Relaxed structures: amorphous Hf65Zr26La9 oxynitride with 43% N

A learned potential made each cell by melting and quenching, and DFT then relaxed it at 0 K.

A cell of the glass, with its volume free (Hf26La3N27O36Zr10), relaxed in r2SCAN+rVV10:
102
Lattice="10.989 0 0 0 10.989 0 0 0 10.989" pbc="T T T"
O 6.899 0.734 0.196
O 4.412 0.965 0.212
N 1.067 3.772 0.32
N 6.46 6.121 0.318
Hf 10.639 2.032 0.387
N 9.612 0.011 0.692
N 9.34 5.779 0.697
Zr 2.849 7.5 0.778
N 3.909 9.465 0.773
N 6.549 3.435 0.96
O 1.292 9.082 1.016
N 6.796 8.955 1.077
N 1.518 1.003 1.347
N 0.981 6.444 1.291
O 3.571 3.399 1.503
Hf 5.623 10.583 1.464
O 9.475 8.284 1.561
Hf 5.178 4.908 1.743
Zr 7.889 2.04 1.829
Hf 7.343 7.174 1.968
Hf 1.755 4.593 2.135
O 3.369 5.951 2.101
Hf 2.516 10.299 2.121
N 9.92 2.501 2.341
Hf 8.861 9.945 2.501
Hf 10.306 6.525 2.559
O 7.22 0.26 2.819
O 5.709 6.558 2.888
N 4.327 0.246 3.028
Hf 0.51 1.372 3.212
Hf 3.881 2.368 3.32
N 1.918 2.925 3.448
O 7.567 3.056 3.544
N 8.413 5.729 3.548
O 10.481 10.516 3.521
N 4.989 4.055 3.67
N 0.173 4.997 3.655
N 7.65 8.69 3.697
O 2.592 8.826 3.808
Hf 9.455 3.795 4.013
O 1.826 0.073 4.163
N 10.473 7.752 4.289
La 3.964 6.783 4.528
O 10.764 2.362 4.869
Hf 0.73 9.269 4.876
Hf 6.881 10.213 4.939
Hf 6.521 4.238 4.966
Hf 8.15 7.155 5.001
Hf 3.74 10.586 4.991
O 8.45 0.305 5.304
O 3.363 2.003 5.27
O 2.272 5.314 5.287
O 4.986 8.959 5.325
Hf 1.663 3.37 5.475
Hf 0.348 6.249 5.595
O 6.342 6.202 5.624
O 5.451 0.509 5.732
N 8.36 3.393 6.025
Hf 9.793 1.268 6.365
O 7.466 8.84 6.405
O 5.524 3.335 6.509
N 1.166 7.934 6.497
O 10.926 10.48 6.475
N 9.38 6.543 6.597
N 0.047 4.349 6.653
O 2.954 10.924 6.828
O 0.794 1.878 7.097
Zr 4.078 1.726 7.229
O 3.899 7.067 7.2
Hf 5.662 8.134 7.213
O 2.796 3.428 7.441
Hf 9.183 4.734 7.401
Hf 7.114 2.349 7.544
La 9.661 8.704 7.667
N 8.776 1.155 8.118
Zr 1.247 0.197 8.211
Hf 0.943 3.63 8.388
O 6.535 6.798 8.416
Hf 2.128 7.451 8.372
N 5.675 1.26 8.51
La 4.688 5.172 8.552
O 1.552 5.502 8.761
N 5.485 9.261 8.884
N 7.028 3.777 8.974
O 2.275 9.438 8.991
O 2.98 1.037 9.087
O 10.018 4.392 9.22
O 10.713 10.373 9.289
O 0.17 7.608 9.534
O 0.789 1.882 9.631
N 8.474 9.06 9.709
Zr 3.974 10.254 9.761
Hf 8.452 0.122 9.912
O 4.117 3.423 9.971
N 3.414 6.939 10.017
Zr 6.687 8.081 10.124
Hf 5.762 2.307 10.284
Zr 0.106 5.691 10.595
Zr 7.882 4.603 10.75
Zr 2.629 2.249 10.92
O 8.79 2.524 10.882
Zr 10.566 9.092 10.927

A cell of the glass, with its volume free (Hf24La4N26O35Zr10), relaxed in r2SCAN+rVV10:
99
Lattice="10.9065 0 0 0 10.9065 0 0 0 10.9065" pbc="T T T"
Hf 0.723 2.413 0.05
Hf 6.546 5.022 0.131
Zr 8.757 9.952 0.237
Hf 3.12 4.45 0.325
La 5.157 1.53 0.486
Zr 1.475 8.046 0.542
Hf 9.836 5.772 0.579
N 2.962 9.788 0.578
Hf 8.775 2.553 0.814
N 2.963 6.581 0.757
N 2.683 2.368 0.862
O 6.737 3.171 0.893
O 7.819 0.622 1.103
O 10.703 9.303 1.112
N 10.736 4.034 1.228
O 7.928 6.142 1.436
N 10.431 1.356 1.484
O 5.354 10.248 1.539
O 5.229 5.269 1.694
O 8.112 8.877 1.896
N 10.635 6.592 2.282
O 2.626 4.476 2.45
Zr 0.289 10.748 2.476
O 8.278 3.435 2.699
Hf 3.616 9.806 2.719
N 4.938 2.317 2.821
Hf 3.659 6.412 2.769
Zr 2.767 2.324 2.926
O 5.084 7.911 2.876
O 2.379 8.217 2.877
Hf 6.229 3.901 2.984
Hf 0.62 4.895 3.043
Zr 6.779 10.102 3.006
Zr 8.8 7.291 3.204
N 2.168 0.311 3.343
O 7.315 0.715 4.134
O 0.935 2.988 4.181
N 10.323 0.049 4.342
N 4.98 10.383 4.278
La 9.008 2.17 4.379
N 5.1 5.324 4.4
O 2.276 5.884 4.381
O 7.499 8.769 4.4
Hf 5.421 1.429 4.82
O 10.438 5.049 4.83
N 7.857 6.152 4.849
N 10.075 7.978 4.784
O 6.703 3.146 4.904
Zr 5.908 7.388 4.933
O 3.525 2.522 4.979
La 1.661 8.067 5.275
Hf 3.496 4.456 5.431
Hf 1.257 0.497 5.512
O 4.063 7.988 5.529
Hf 9.287 9.699 5.648
Hf 9.63 6.46 6.135
Hf 0.286 3.636 6.153
Hf 6.786 4.804 6.174
N 2.586 10.164 6.233
Zr 4.464 9.81 6.448
N 5.583 0.797 6.817
N 9.502 2.642 6.804
O 1.936 4.563 6.9
N 5.748 6.417 6.94
O 6.459 8.941 6.919
N 0.06 10.138 6.872
N 1.146 1.91 6.975
O 8.498 0.109 7.186
N 4.298 3.792 7.231
O 0.579 7.196 7.172
O 9.024 8.194 7.336
O 8.248 5.786 7.524
O 10.502 4.928 7.667
N 6.946 3.747 7.96
Hf 10.289 1.047 8.094
Zr 7.208 7.471 8.135
Hf 5.535 2.351 8.163
Zr 2.49 2.793 8.245
Hf 6.899 10.545 8.233
Hf 8.9 3.828 8.446
Hf 10.746 8.775 8.4
Hf 4.712 5.448 8.455
O 3.095 6.489 8.646
Hf 1.203 5.847 8.667
O 4.518 9.725 8.835
O 3.822 1.489 9.119
O 1.266 1.075 9.412
O 1.605 8.929 9.377
O 6.598 1.182 9.463
O 9.898 10.283 9.461
Hf 2.767 10.527 9.588
N 9.708 2.31 9.734
N 1.687 4.04 9.717
O 6.113 6.523 9.686
N 7.335 9.087 9.736
N 4.797 4.09 10.1
N 0.047 6.904 10.073
O 8.47 4.556 10.398
La 5.142 8.44 10.882

A cell of the glass, with its volume free (Hf25La3N27O34Zr10), relaxed in r2SCAN+rVV10:
99
Lattice="10.7758 0 0 0 10.7758 0 0 0 10.7758" pbc="T T T"
O 3.356 1.267 0.074
N 1.382 6.564 0.067
N 9.782 9.123 0.108
O 7.077 8.593 0.295
N 4.915 6.369 0.39
O 0.077 3.88 0.485
O 1.584 9.868 0.563
Hf 6.739 4.986 0.707
N 5.768 3.055 0.754
N 2.803 4.173 0.807
N 6.358 0.342 0.944
N 9.033 1.081 0.981
O 4.328 9.248 0.988
O 8.288 3.659 1.319
O 0.997 1.565 1.409
Hf 10.608 10.606 1.477
Zr 8.977 7.698 1.591
Hf 3.083 10.67 1.685
Hf 1.169 5.356 1.804
Zr 7.16 1.91 2.144
Hf 4.214 3.289 2.176
Hf 10.037 2.798 2.254
Hf 6.136 9.509 2.326
Hf 4.358 6.377 2.455
N 6.111 5.297 2.687
N 10.258 6.446 2.684
O 3.277 1.681 2.848
O 10.112 9.162 2.797
N 2.267 6.59 3.11
N 7.705 8.392 3.143
O 4.518 10.414 3.235
O 1.996 9.727 3.279
N 0.649 3.941 3.366
N 5.75 2.621 3.465
N 5.02 7.934 3.497
N 10.044 1 3.635
N 7.017 0.233 3.702
O 3.784 4.615 3.667
N 8.455 3.361 3.81
Zr 0.697 7.834 3.765
Hf 8.735 9.877 4.296
La 1.553 1.368 4.414
Hf 9.722 5.138 4.411
Zr 6.49 4.27 4.511
Zr 5.217 1.044 4.594
O 7.926 5.917 4.747
Hf 3.617 9.043 4.655
Hf 2.059 5.031 4.763
Hf 6.595 7.498 4.818
Hf 9.233 2.072 5.248
N 0.433 6.349 5.297
O 10.434 9.096 5.387
O 3.34 0.191 5.472
O 7.761 8.848 5.814
O 5.098 2.94 5.926
O 2.137 3.224 5.922
O 10.26 3.707 5.883
O 5.687 5.925 5.967
N 2.446 8.167 6.095
N 5.13 8.64 6.148
O 0.206 1.295 6.417
N 8.295 0.767 6.52
O 3.022 5.463 6.456
O 5.635 0.476 6.601
O 7.445 3.754 6.662
Zr 0.488 7.943 6.803
Zr 4.026 7.105 7.142
Zr 3.724 3.585 7.307
Hf 6.611 9.632 7.306
Hf 6.726 1.995 7.361
Hf 0.629 3.065 7.536
O 8.318 6.491 7.611
Hf 6.763 5.385 7.713
La 3.134 10.508 7.778
Hf 10.089 0.218 7.896
N 0.879 9.672 8.167
O 2.501 2.126 8.283
O 10.023 4.263 8.402
O 4.562 5.267 8.383
O 5.06 2.518 8.499
O 6.29 7.65 8.529
O 8.405 9.611 8.558
N 10.526 7.291 8.704
O 1.778 4.354 8.991
O 5.213 10.099 9.04
N 0.001 1.706 9.097
N 3.268 7.796 9.078
N 7.333 1.235 9.205
Hf 8.475 7.64 9.232
O 7.001 4.526 9.473
Hf 10.632 5.576 9.766
La 8.822 2.965 9.902
Hf 1.025 8.489 9.933
Zr 3.205 5.694 10.053
Hf 5.057 8.283 10.128
Zr 5.39 1.489 10.237
Hf 1.748 2.593 10.452
Hf 7.98 10.512 10.547
N 8.785 6.225 10.768

A cell of the glass, with its volume free (Hf24La4N26O35Zr10), relaxed in r2SCAN+rVV10:
99
Lattice="11.028 0 0 0 11.028 0 0 0 11.028" pbc="T T T"
Hf 2.58 6.788 0.066
Zr 7.767 4.061 0.199
O 9.489 8.494 0.243
O 6.7 8.524 0.319
Zr 5.856 1.029 0.397
N 2.565 4.723 0.366
O 3.034 8.857 0.369
O 10.736 4.88 0.532
Hf 1.166 3.339 0.603
N 7.733 0.235 0.884
O 10.684 0.473 1.085
O 8.587 5.852 1.336
N 6.135 4.779 1.397
O 4.954 10.275 1.448
N 9.002 2.99 1.483
Zr 6.584 6.797 1.601
O 2.052 1.616 1.672
O 2.596 6.974 2.137
O 3.847 3.602 2.244
N 5.765 1.844 2.326
Hf 6.845 9.667 2.256
Zr 9.973 4.75 2.447
O 0.863 3.982 2.551
Hf 3.49 9.003 2.598
O 8.009 8.065 2.686
N 1.354 9.685 2.679
Hf 0.652 0.551 2.795
Hf 8.127 1.42 2.774
N 5.35 7.965 2.829
Hf 3.79 1.637 2.853
Hf 2.637 5.132 2.869
Hf 5.746 3.92 3.19
O 9.993 1.308 3.706
N 7.466 10.802 3.732
O 10.562 6.574 3.753
O 3.778 10.88 3.887
O 4.376 5.239 4.041
N 7.031 5.621 3.97
O 7.276 2.793 4.284
O 3.009 8.139 4.424
Hf 0.877 8.563 4.402
O 1.508 1.602 4.467
O 9.854 4.036 4.474
Hf 8.786 7.655 4.493
O 4.208 2.408 4.692
O 1.846 5.104 4.658
Zr 5.415 6.961 4.816
N 10.033 9.082 4.968
La 6.046 0.703 5.233
Hf 7.972 4.482 5.301
Zr 10.841 2.467 5.359
O 5.13 8.857 5.616
Hf 2.81 0.528 5.701
Hf 0.198 5.651 5.67
N 1.617 9.973 5.86
O 9.211 6.102 5.961
O 7.314 7.762 5.997
La 3.254 4.187 6.342
N 1.153 7.293 6.397
N 4.202 6.534 6.515
Hf 3.21 8.555 6.47
N 0.619 3.875 6.704
O 7.615 10.536 6.836
N 9.708 1.853 6.922
N 4.327 10.693 6.899
N 7.135 4.864 7.081
La 10.432 9.967 7.092
O 2.898 1.897 7.279
Hf 6.234 9.12 7.298
N 6.176 1.854 7.559
Hf 8.254 6.462 7.848
Hf 8.174 1.104 8.017
Hf 4.402 1.062 8.305
Hf 10.391 3.527 8.413
Hf 6.487 3.586 8.518
Hf 4.691 6.443 8.505
Hf 0.851 7.142 8.469
O 6.519 7.455 8.468
O 9.031 8.314 8.532
O 4.265 8.607 8.462
N 10.244 5.711 8.592
O 0.939 9.161 8.646
N 4.603 4.388 8.805
O 2.647 6.506 8.943
O 6.397 10.147 9.252
N 9.343 0.022 9.373
N 8.466 2.82 9.369
O 7.891 5.608 9.832
N 0.192 2.548 9.996
Zr 8.225 9.468 10.089
O 4.27 0.265 10.156
Zr 4.861 9.066 10.428
N 6.051 2.881 10.571
N 0.674 7.281 10.59
Zr 9.828 6.515 10.682
Hf 9.555 1.514 10.806
N 4.738 6.662 10.769
Zr 4.593 4.473 10.973
La 0.667 9.606 10.961

A cell of the glass, with its volume free (Hf26La3N27O36Zr10), relaxed in r2SCAN+rVV10:
102
Lattice="11.1052 0 0 0 11.1052 0 0 0 11.1052" pbc="T T T"
O 8.159 4.945 0.185
O 6.11 3.045 0.266
N 1.263 3.956 0.292
Hf 10.16 4.575 0.39
Zr 3.604 7.758 0.449
O 6.731 10.09 0.626
O 3.013 9.884 0.846
O 4.66 0.908 0.947
O 5.534 7.496 1.125
Hf 0.924 10.475 1.076
Hf 0.79 2.327 1.633
Hf 2.489 4.949 1.629
N 2.242 6.993 1.73
O 10.566 0.655 1.81
Zr 10.017 8.17 1.808
N 7.427 1.289 1.92
N 10.173 6.13 1.867
N 10.064 3.289 1.991
La 7.439 6.112 2.218
Hf 5.749 2.845 2.335
N 4.036 4.063 2.626
Hf 7.199 10.303 2.627
Hf 3.898 11.032 2.59
N 2.021 0.867 2.823
N 0.448 9.285 2.847
N 8.307 8.559 2.898
Hf 9.186 1.683 3.008
N 1.348 3.821 3.118
N 6.582 4.292 3.494
Hf 1.811 7.746 3.514
Zr 10.565 4.801 3.641
N 4.684 1.577 3.696
N 5.501 10.078 3.66
O 2.984 9.491 3.856
Zr 2.904 2.718 3.999
O 7.728 0.484 4.303
Hf 1.002 10.8 4.299
O 9.37 3.177 4.442
Hf 4.828 5.235 4.38
O 8.842 5.964 4.435
O 0.583 6.514 4.429
O 6.179 7.228 4.356
N 3.448 6.847 4.563
N 10.39 0.727 4.664
Hf 4.632 8.496 4.753
Hf 8.173 7.679 5.092
Hf 5.769 0.745 5.257
O 3.461 4.065 5.405
O 1.798 1.639 5.501
N 9.588 9.09 5.616
O 11.082 4.33 5.811
Zr 10.913 2.35 5.949
La 7.844 4.174 5.96
Zr 8.852 10.993 5.973
O 5.691 5.226 6.204
O 6.296 2.338 6.348
La 1.821 5.592 6.312
N 1.539 10.064 6.258
O 6.885 10.396 6.45
N 4.413 0.478 6.839
O 9.016 1.957 6.823
O 4.724 8.494 6.813
N 7.689 6.996 7.023
Hf 10.932 9.125 7.071
Hf 2.29 0.584 7.229
Zr 5.75 6.595 7.615
O 1.25 7.614 7.72
N 0.463 1.714 7.892
O 3.658 6.296 8.042
N 9.837 10.69 7.988
Hf 5.212 2.035 8.117
Hf 5.687 10.049 8.1
Hf 3.073 8.415 8.238
O 8.345 4.606 8.379
O 1.686 4.517 8.553
N 10.005 8.074 8.6
O 5.346 4.15 8.657
Hf 9.452 1.573 8.763
Hf 8.624 6.56 8.893
O 2.751 10.369 8.853
O 7.356 9.387 9.048
N 3.302 2.27 9.081
O 7.351 2.24 9.196
Zr 3.475 4.671 9.341
N 5.437 0.468 9.443
O 6.629 6.364 9.529
N 4.833 8.546 9.468
Zr 1.167 2.695 9.58
Hf 9.26 9.677 9.745
O 10.398 5.792 9.824
Zr 0.372 7.421 9.805
Hf 7.012 4.134 9.87
O 2.345 7.771 9.997
O 10.201 2.925 10.061
O 8.739 0.444 10.375
Hf 3.472 0.517 10.407
Hf 6.506 8.338 10.669
O 8.489 7.828 10.865
Hf 6.839 1.03 11.014
N 1.524 1.09 11.038
O 3.724 5.603 11.079
N 10.905 9.101 11.091

A cell of the glass, with its volume free (Hf24La4N26O35Zr10), relaxed in r2SCAN+rVV10:
99
Lattice="10.9325 0 0 0 10.9325 0 0 0 10.9325" pbc="T T T"
N 8.249 2.734 0.445
Hf 0.864 6.483 0.376
O 2.671 1.795 0.701
Hf 7.253 9.883 0.732
N 5.717 8.41 0.892
Hf 4.707 1.185 1.047
Hf 10.227 9.392 0.97
O 2.098 4.925 1.097
N 7.661 5.647 1.128
O 3.676 10.392 1.155
N 4.774 5.45 1.379
O 10.394 5.02 1.47
O 2.66 7.468 1.497
O 0.288 2.148 1.597
O 9.016 0.084 1.775
O 8.525 8.446 1.861
O 10.907 7.584 1.955
Hf 7.946 1.776 2.158
Hf 4.07 8.734 2.211
N 0.578 10.316 2.213
N 6.408 0.13 2.441
Hf 2.091 0.822 2.398
Hf 9.042 6.462 2.397
Hf 6.281 4.83 2.565
O 6.313 2.844 2.841
Hf 3.072 5.716 2.858
O 3.942 1.56 2.956
Hf 0.038 3.552 3.033
Zr 10.219 0.433 3.559
N 9.252 2.388 3.632
Zr 1.058 8.742 3.595
O 2.849 9.928 3.567
N 7.473 6.065 3.786
N 5.165 8.271 3.924
N 1.026 1.724 3.996
N 1.763 4.495 3.994
Hf 6.767 9.691 3.983
O 9.978 5.181 4.072
N 4.634 5.036 4.226
N 2.267 7.188 4.177
Hf 5.343 1.727 4.375
O 8.681 10.307 4.49
O 10.322 7.607 4.789
Hf 5.795 6.629 4.968
Hf 0.839 5.973 5.084
N 0.429 10.106 5.053
N 5.744 10.864 5.25
O 7.417 8.079 5.414
O 3.829 2.183 5.643
Hf 8.792 6.296 5.614
Hf 3.234 4.12 5.677
La 3.731 9.356 5.847
Hf 1.136 1.064 5.918
O 6.707 2.489 5.851
La 9.033 2.97 6.09
Zr 9.655 9.298 6.065
O 7.183 5.31 6.357
O 10.206 1.092 6.584
O 10.275 5.051 6.615
N 2.046 5.695 6.689
O 5.053 7.382 6.809
O 1.551 2.946 6.873
Hf 6.625 0.613 7.094
O 2.347 10.905 7.074
N 8.975 7.532 7.267
N 8.093 10.129 7.342
N 4.322 4.555 7.446
Hf 6.226 3.997 7.549
Hf 6.923 8.394 7.468
O 5.447 9.972 7.727
O 10.635 9.491 7.93
Hf 3.422 6.462 7.981
N 8.09 1.824 8.242
O 5.572 2.079 8.165
Zr 0.851 4.505 8.169
O 2.874 8.434 8.18
La 3.36 1.819 8.319
Zr 9.45 0.343 8.673
Zr 1.46 9.9 8.947
Zr 9.35 8.059 9.192
N 7.089 4.452 9.388
N 7.18 7.866 9.433
N 0.449 0.741 9.489
O 2.264 3.442 9.512
O 1.895 5.973 9.489
N 10.519 3.772 9.562
O 3.086 10.865 9.603
O 4.52 6.306 9.762
La 4.606 9.295 9.812
Zr 6.861 2.247 9.924
O 9.942 6.471 10.304
N 8.979 9.91 10.283
O 0.607 8.557 10.425
N 6.119 0.352 10.615
Zr 0.802 2.386 10.6
Hf 8.842 4.542 10.572
Zr 3.685 4.624 10.737
O 4.898 2.903 10.775
Hf 6.26 6.625 10.853
